Relaxed point defects in VCrB8 (Pmmm)

Each is one defect in a periodic cell, named by the atoms that it adds and removes. Nearby atoms may have rearranged, and its site needn't be the most stable one. Unless it was free, the lattice is the bulk crystal's, which may come from another functional.

One interstitial H atom (B16Cr2HV2), relaxed in r2SCAN with the lattice free:
21
Lattice="-4.8681 0 -2.8957 4.8681 0 -2.8957 0 -5.512 2.8957" pbc="T T T"
B -1.487 -0.87 -4.307
B 1.467 -0.87 -4.307
V -0.01 -5.495 -2.869
B -0.967 -3.618 -2.869
B 0.948 -3.618 -2.869
B -0.967 -1.875 -2.869
B 0.948 -1.875 -2.869
B -1.487 -4.623 -1.431
B 1.467 -4.623 -1.431
Cr -2.444 -2.746 -1.421
Cr 2.424 -2.746 -1.421
B -1.487 -0.87 -1.431
B 1.467 -0.87 -1.431
V -0.01 -5.51 0.027
B -1.142 -3.68 0.027
B 1.122 -3.68 0.027
H -0.01 -2.746 0.027
B -1.142 -1.813 0.027
B 1.122 -1.813 0.027
B -1.487 -4.623 1.484
B 1.467 -4.623 1.484
